Relaxed structures: Fd-3m ZnAl2S4(100) on P63mc CdS(11-20)

1 cell of ZnAl2S4(100) on 1 of CdS(11-20), with [01-1] along [0001]; the film is strained by +1.8% and −4.2% in the plane and +1.5% along its normal. The learned potential PET-MAD placed the film on the substrate, for up to three pairs of terminations. DFT then relaxed up to 6 Å on each side of the interface, with the rest of the substrate held and the rest of the film rigid, and the same atoms of each slab alone.

The interface (16 Al, 18 Cd, 50 S and 8 Zn atoms), relaxed in r2SCAN+rVV10:
92
Lattice="6.7608 0 0 0 7.1867 0 0 0 51.84" pbc="T T F"
S 0.743 2.268 6.549
S 4.123 4.918 6.553
Cd 3.047 2.802 7.167
Cd 6.428 4.382 7.167
Cd 6.753 1.165 8.67
Cd 3.371 6.02 8.674
S 4.187 1.238 8.77
S 0.806 5.948 8.77
S 0.809 2.373 10.792
S 4.19 4.813 10.793
Cd 3.357 2.417 10.863
Cd 6.738 4.767 10.863
Cd 0.003 1.198 12.889
S 4.223 1.198 12.889
S 0.842 5.989 12.889
Cd 3.383 5.989 12.889
S 0.842 2.396 14.964
Cd 3.383 2.396 14.964
Cd 0.003 4.791 14.964
S 4.223 4.791 14.964
Cd 0.003 1.198 17.038
S 4.223 1.198 17.038
S 0.842 5.989 17.038
Cd 3.383 5.989 17.038
Cd 3.387 2.483 19.043
Cd 6.683 4.761 19.038
S 0.849 2.399 19.099
S 4.163 4.882 19.213
Cd 0.079 1.122 21.141
S 4.292 1.263 21.075
S 0.833 5.907 21.073
Cd 3.356 6.096 21.398
Cd 3.593 2.675 23.035
Cd 0.006 4.685 23.223
S 1.05 2.391 23.252
S 4.33 5.029 23.542
S 1.502 6.357 24.331
Al 0.204 0.88 24.764
S 4.81 1.33 24.759
Zn 3.284 5.886 25.668
S 0.013 3.823 26.768
Al 5.052 2.187 27.018
S 0.103 0.646 27.093
S 3.39 3.916 27.116
S 3.339 0.545 27.316
Al 1.654 2.346 27.449
Zn 0.073 5.644 28.2
S 5.006 2.266 29.517
Al 3.471 4.088 29.641
Al 3.436 0.431 29.654
S 1.872 2.295 29.698
S 1.814 5.818 29.744
S 5.055 5.842 29.723
Zn 0.011 2.246 30.979
S 3.4 0.333 32.065
S 3.385 4.16 32.065
Al 1.701 5.841 32.186
Al 5.082 5.84 32.191
S 0.019 0.333 32.313
S 0.006 4.16 32.313
Zn 3.391 2.248 33.399
S 1.604 5.83 34.611
S 5.181 5.846 34.612
Al 0.013 0.446 34.722
Al 0.013 4.04 34.722
S 1.603 2.236 34.834
S 5.181 2.251 34.831
Zn 3.392 5.84 36.045
S 0.005 0.566 37.132
S 0.02 3.926 37.131
Al 1.701 2.246 37.258
Al 5.082 2.248 37.253
S 3.387 0.567 37.38
S 3.4 3.926 37.379
Zn 0.011 5.841 38.466
S 1.86 2.234 39.69
S 5.046 2.255 39.691
S 1.883 5.883 39.74
Al 3.491 0.48 39.795
Al 3.477 4.07 39.8
S 5.028 5.872 39.961
Zn 0.068 1.944 41.109
Al 1.666 5.912 41.996
S 0.078 4.116 42.209
S 3.355 4.22 42.197
S 3.41 0.347 42.318
S 0.076 0.234 42.642
Al 5.134 5.79 42.655
Zn 2.715 2.296 43.429
Al 0.071 3.944 44.462
S 5.214 5.284 44.918
S 1.636 2.749 45.313

The strained slab of Fd-3m ZnAl2S4(100) alone (16 Al, 32 S and 8 Zn atoms), relaxed in r2SCAN+rVV10:
56
Lattice="6.7608 0 0 0 7.1867 0 0 0 34.56" pbc="T T F"
S 1.591 6.296 6.675
S 5.235 1.727 7.056
Al 0.069 0.367 7.508
Zn 2.694 5.897 8.556
Al 5.127 2.21 9.319
S 0.075 3.83 9.362
S 3.402 3.946 9.67
S 0.076 0.531 9.764
S 3.359 0.633 9.787
Al 1.668 2.322 9.991
Zn 0.068 5.55 10.886
S 5.027 2.277 12.041
Al 3.472 0.481 12.198
S 1.874 2.287 12.246
Al 3.488 4.068 12.207
S 1.859 5.832 12.305
S 5.041 5.848 12.302
Zn 0.011 2.249 13.537
S 3.4 0.336 14.623
S 3.385 4.163 14.623
Al 1.701 5.844 14.744
Al 5.081 5.843 14.749
S 0.019 0.336 14.87
S 0.006 4.163 14.871
Zn 3.391 2.251 15.957
S 1.603 5.833 17.169
S 5.18 5.849 17.17
Al 0.012 0.449 17.28
Al 0.013 4.043 17.28
S 1.602 2.239 17.391
S 5.18 2.254 17.389
Zn 3.391 5.843 18.603
S 0.004 0.569 19.689
S 0.019 3.929 19.689
Al 1.701 2.249 19.815
Al 5.081 2.251 19.81
S 3.386 0.57 19.937
S 3.399 3.929 19.937
Zn 0.01 5.844 21.023
S 1.86 2.237 22.248
S 5.045 2.258 22.249
S 1.882 5.886 22.298
Al 3.491 0.483 22.353
Al 3.476 4.073 22.357
S 5.028 5.875 22.519
Zn 0.068 1.947 23.667
Al 1.666 5.915 24.554
S 0.077 4.119 24.767
S 3.354 4.223 24.755
S 3.409 0.35 24.876
S 0.076 0.237 25.2
Al 5.133 5.793 25.212
Zn 2.714 2.299 25.987
Al 0.07 3.947 27.02
S 5.213 5.287 27.476
S 1.636 2.752 27.871
